Relaxed surfaces of TiWTa2P4 (Pmm2)

Miller indices refer to the conventional cell with roughly a = 3.3 Å, b = 3.3 Å, c = 11.2 Å. A slab's termination, or an adsorbate's site, needn't be the most stable one. Unless it was free, the lattice is the bulk crystal's, which may come from another functional.

A (001) slab (4 P, 2 Ta, 1 Ti and 1 W atoms), relaxed in r2SCAN with the first 4 atoms held:
8
Lattice="3.2803 0 0 0 3.2988 0 0 0 24.31" pbc="T T F"
P 0 0 10.26
Ta 1.64 1.649 11.191
P 1.64 0 13.104
Ta 0 1.649 14.055
P 0 1.649 7.435
W 1.64 0 8.456
P 1.64 1.649 16.027
Ti 0 0 16.723

A (112) slab (20 P, 10 Ta, 5 Ti and 5 W atoms), relaxed in r2SCAN with the first 8 atoms held:
40
Lattice="4.6521 0 0 0.0263 12.2032 0 0 0 23.8783" pbc="T T F"
P 4.626 2.512 11.751
P 3.469 5.584 11.76
P 4.639 8.663 11.771
P 3.483 11.674 11.755
W 1.13 0.375 12.128
Ta 2.3 3.372 12.106
Ta 1.143 6.463 12.122
Ti 2.313 9.5 12.116
P 0.095 4.214 7.323
P 3.365 7.337 7.301
P 0.116 10.454 7.34
P 3.413 1.363 7.494
Ta 2.372 5.116 7.884
Ta 1.066 8.271 7.876
Ti 2.407 11.354 7.894
W 1.145 2.134 8.031
P 1.148 0.321 9.633
P 2.325 3.402 9.621
P 1.183 6.468 9.57
P 2.3 9.552 9.603
Ta 4.653 4.269 9.921
Ta 3.501 7.355 9.908
Ti 4.64 10.381 9.942
W 3.47 1.248 9.984
P 1.115 10.805 13.806
P 2.283 1.617 13.858
P 1.087 4.665 13.874
P 2.334 7.768 13.895
Ta 4.591 2.443 14.335
W 3.455 11.721 14.25
Ta 3.427 5.53 14.363
Ti 4.646 8.644 14.359
W 1.163 10.832 16.108
Ta 2.202 1.469 16.22
Ta 1.104 4.599 16.243
Ti 2.315 7.781 16.245
P 3.449 10.043 16.218
P 3.403 3.71 16.339
P 4.653 6.845 16.274
P 4.536 0.644 16.351

A (013) slab (20 P, 10 Ta, 5 Ti and 5 W atoms), relaxed in r2SCAN with the first 12 atoms held:
40
Lattice="3.2988 0 0 0 14.9706 0 0 0 26.0452" pbc="T T F"
P 1.649 5.093 11.171
P 0 12.569 11.179
Ta 1.649 1.196 12.394
Ti 0 8.66 12.412
P 0 2.976 13.018
W 0 5.435 13.05
Ta 1.649 12.93 13.04
P 1.649 10.421 13.053
P 1.649 7.25 13.643
P 0 14.725 13.651
Ta 1.649 3.352 14.866
Ti 0 10.816 14.884
Ti 0 4.308 7.734
P 0 13.889 7.731
P 1.649 6.099 7.874
Ta 1.649 11.998 7.915
Ta 1.649 8.501 8.219
W 0 1.259 8.3
P 0 10.264 8.424
P 1.649 2.896 8.753
Ta 1.649 13.996 9.843
Ti 0 6.446 9.868
Ta 1.649 10.769 10.506
P 0 0.81 10.565
W 0 3.311 10.617
P 1.649 8.234 10.58
Ta 1.649 0.111 15.546
P 0 5.135 15.512
W 0 7.558 15.502
P 1.649 12.593 15.571
P 1.649 9.365 15.971
P 0 1.919 16.071
Ta 1.649 5.528 17.375
Ti 0 13.05 17.442
W 0 9.736 17.693
Ta 1.649 2.365 17.857
P 0 7.334 17.991
P 1.649 14.862 18.083
P 1.649 11.32 18.398
P 0 4.02 18.668

A (103) slab (20 P, 10 Ta, 5 Ti and 5 W atoms), relaxed in r2SCAN with the first 12 atoms held:
40
Lattice="3.2803 0 0 0 15.0073 0 0 0 26.0722" pbc="T T F"
P 0 1.309 11.147
P 1.64 8.853 11.183
Ta 0 5.249 12.41
W 1.64 12.764 12.419
Ta 1.64 0.921 13.001
P 1.64 3.447 13.023
Ti 0 8.446 13.02
P 0 10.941 13.014
P 0 14.141 13.627
P 1.64 6.677 13.662
Ta 0 3.074 14.89
W 1.64 10.588 14.899
Ta 0 9.529 7.635
P 1.64 7.687 7.78
P 0 0.119 7.891
W 1.64 1.893 7.911
Ta 1.64 5.285 8.197
Ti 0 12.787 8.298
P 0 3.537 8.527
P 1.64 11.06 8.575
Ta 0 7.481 9.816
W 1.64 14.913 9.934
Ta 1.64 3.117 10.49
Ti 0 10.619 10.54
P 1.64 5.671 10.555
P 0 13.134 10.617
P 1.64 1.264 15.543
Ti 0 6.309 15.483
P 0 8.781 15.472
Ta 1.64 13.771 15.517
P 1.64 4.526 16.1
P 0 11.971 16.066
W 1.64 8.429 17.338
Ta 0 0.87 17.443
Ta 1.64 11.526 17.829
Ti 0 4.079 17.868
P 0 6.662 17.955
P 1.64 14.019 18.074
P 1.64 2.424 18.623
P 0 9.826 18.603

A (111) slab (20 P, 10 Ta, 5 Ti and 5 W atoms), relaxed in r2SCAN with the first 16 atoms held:
40
Lattice="4.6521 0 0 -2.3129 11.519 0 0 0 25.907" pbc="T T F"
P -1.183 6.62 10.87
Ta 1.143 7.552 11.062
P -0.026 3.6 11.435
Ta 2.3 4.512 11.623
P 3.456 0.613 12.006
W 1.13 1.571 12.204
P 2.3 9.177 12.584
Ti -0.026 10.064 12.767
P 1.13 6.151 13.148
Ta -1.196 7.082 13.34
P 2.287 3.13 13.713
Ta -0.039 4.042 13.901
P 1.117 0.143 14.284
W 3.443 1.101 14.482
P -0.039 8.707 14.863
Ti 2.287 9.594 15.045
P 3.323 1.864 7.377
P 2.499 10.166 7.905
W 0.97 2.448 8.016
Ti 0.141 11.201 8.282
P 1.031 7.06 8.486
Ta -1.257 8.072 8.848
P 2.348 4.167 8.973
Ta 0.028 4.955 9.407
P 1.205 1.061 9.852
W 3.464 2.067 9.955
P -0.022 9.655 10.284
Ti 2.318 10.524 10.467
P 3.401 5.654 15.388
Ta 1.084 6.598 15.7
P -0.044 2.663 15.934
Ta 2.272 3.563 16.283
W 1.118 0.691 16.638
P 1.151 11.292 16.641
Ti -0.049 9.169 17.157
P 2.296 8.25 17.32
Ta 3.372 6.032 17.725
P 1.005 5.204 18.039
Ta -0.134 2.979 18.254
P 2.178 2.027 18.393

A (015) slab (24 P, 12 Ta, 6 Ti and 6 W atoms), relaxed in r2SCAN with the first 24 atoms held:
48
Lattice="3.2988 0 0 0 19.9068 0 0 0 26.678" pbc="T T F"
W 0 5.168 11.168
Ta 1.649 15.129 11.156
P 1.649 7.074 11.292
P 0 17.02 11.303
Ta 1.649 0.899 11.586
Ti 0 10.837 11.609
P 0 2.778 11.748
P 1.649 12.702 11.792
W 0 7.871 13.027
Ta 1.649 17.832 13.015
P 1.649 9.776 13.151
P 0 19.722 13.162
Ta 1.649 3.602 13.445
Ti 0 13.54 13.468
P 0 5.481 13.607
P 1.649 15.404 13.651
Ta 1.649 0.628 14.874
W 0 10.573 14.886
P 0 2.518 15.021
P 1.649 12.479 15.01
Ta 1.649 6.305 15.304
Ti 0 16.242 15.327
P 0 8.184 15.466
P 1.649 18.107 15.51
P 1.649 1.682 7.636
P 0 17.484 7.62
W 0 19.883 7.65
Ta 1.649 15.714 8.306
P 0 14.154 9.238
W 0 2.565 9.347
P 1.649 4.459 9.383
Ta 1.649 12.39 9.446
P 1.649 9.98 9.738
Ta 1.649 18.112 9.652
P 0 0.128 9.923
Ti 0 8.212 9.983
W 0 13.242 16.554
Ta 1.649 3.357 16.785
P 0 5.235 16.834
P 1.649 14.969 16.832
Ti 0 19.079 17.015
Ta 1.649 9.059 17.168
P 0 10.956 17.361
P 1.649 0.874 17.525
Ta 1.649 6.135 18.443
P 0 7.928 18.789
Ti 0 2.09 18.905
P 1.649 3.807 19.316

A (110) slab (20 P, 10 Ta, 5 Ti and 5 W atoms), relaxed in r2SCAN with the first 12 atoms held:
40
Lattice="4.6521 0 0 0 11.2817 0 0 0 26.5302" pbc="T T F"
P 4.626 4.635 12.102
Ta 2.3 5.566 12.102
P 2.3 10.329 12.102
Ti 4.626 11.235 12.102
P 3.456 1.825 13.265
W 1.13 2.803 13.265
P 1.13 7.479 13.265
Ta 3.456 8.43 13.265
P 2.287 4.635 14.428
Ta 4.613 5.566 14.428
P 4.613 10.329 14.428
Ti 2.287 11.235 14.428
P 2.498 10.424 7.267
Ti 0.146 0.067 7.659
P 3.494 2.045 8.545
P 1.019 7.451 8.476
Ta 3.389 8.561 8.629
W 1.133 2.731 8.943
P 2.383 4.676 9.557
Ti 2.326 0.039 9.735
Ta 0.058 5.561 9.826
P 4.612 10.361 9.804
P 3.465 7.462 10.878
Ta 1.135 8.428 10.888
P 1.188 1.802 11.05
W 3.48 2.822 10.986
P 1.104 1.804 15.551
W 3.427 2.778 15.565
P 3.386 7.446 15.557
Ta 1.075 8.417 15.664
P 4.599 4.616 16.681
Ti 4.563 11.274 16.683
Ta 2.261 5.57 16.847
P 2.253 10.361 16.922
W 1.105 2.866 17.746
Ta 3.353 8.298 17.768
P 3.493 1.9 17.903
P 0.995 7.516 18.22
Ta 4.512 5.396 18.894
P 2.177 4.485 19.225

A (110) slab (40 P, 20 Ta, 10 Ti and 10 W atoms), relaxed in r2SCAN:
80
Lattice="4.6521 0 0 0 22.5634 0 0 0 26.5302" pbc="T T F"
P 0.011 15.871 7.326
P 2.551 21.687 7.331
Ti 0.208 0.037 7.726
Ta 2.316 16.812 7.67
P 1.163 7.316 8.396
P 1.095 18.862 8.412
P 3.51 1.991 8.59
P 3.383 13.235 8.583
Ta 3.531 8.267 8.708
Ta 3.409 19.799 8.71
W 1.115 14.216 8.753
W 1.146 2.658 8.999
P 2.415 4.611 9.534
P 4.625 10.343 9.516
Ta 4.612 16.901 9.718
Ti 2.351 0.008 9.806
Ta 0.074 5.508 9.795
Ti 2.32 11.286 9.77
P 2.268 15.956 9.861
P 4.638 21.634 9.882
Ta 1.188 8.39 10.779
P 3.547 7.403 10.897
P 1.136 13.102 10.912
W 3.466 14.09 10.92
Ta 1.143 19.7 10.946
W 3.487 2.78 11.03
P 3.468 18.773 10.978
P 1.197 1.764 11.127
Ta 2.337 5.52 12.032
P 2.297 10.286 11.999
Ti 4.616 11.216 11.988
P 0.015 4.601 12.091
P 4.607 15.943 12.109
Ta 2.282 16.882 12.145
P 2.297 21.588 12.179
Ti 4.623 22.492 12.215
P 1.154 7.477 13.194
Ta 3.465 8.409 13.204
P 3.456 13.097 13.205
W 1.122 14.089 13.193
P 3.457 1.815 13.325
W 1.138 2.807 13.337
P 1.107 18.759 13.336
Ta 3.448 19.691 13.326
Ti 2.29 11.21 14.315
P 2.305 4.662 14.421
Ta 4.631 5.601 14.385
P 4.616 10.306 14.351
P 2.246 15.883 14.439
Ta 4.576 16.802 14.498
P 4.615 21.568 14.532
Ti 2.297 22.497 14.542
P 1.063 13.046 15.403
W 3.426 14.061 15.501
P 1.125 1.82 15.618
W 3.446 2.808 15.61
P 3.444 7.491 15.552
Ta 1.117 8.418 15.584
P 3.366 18.684 15.633
Ta 1.073 19.672 15.751
P 2.275 10.353 16.648
P 4.645 4.675 16.669
Ti 4.561 11.29 16.724
Ta 2.186 16.789 16.735
Ti 4.593 0.005 16.76
Ta 2.301 5.619 16.812
P 4.498 15.893 16.996
P 2.288 21.625 17.014
W 1.114 13.939 17.531
W 1.146 2.935 17.777
Ta 3.504 8.517 17.82
Ta 3.382 19.548 17.823
P 3.529 1.953 17.948
P 3.403 13.273 17.94
P 1.166 7.58 18.118
P 1.097 18.597 18.135
Ti 2.053 11.319 18.804
Ta 4.596 5.531 18.86
P 2.249 4.589 19.204
P 4.362 10.405 19.199
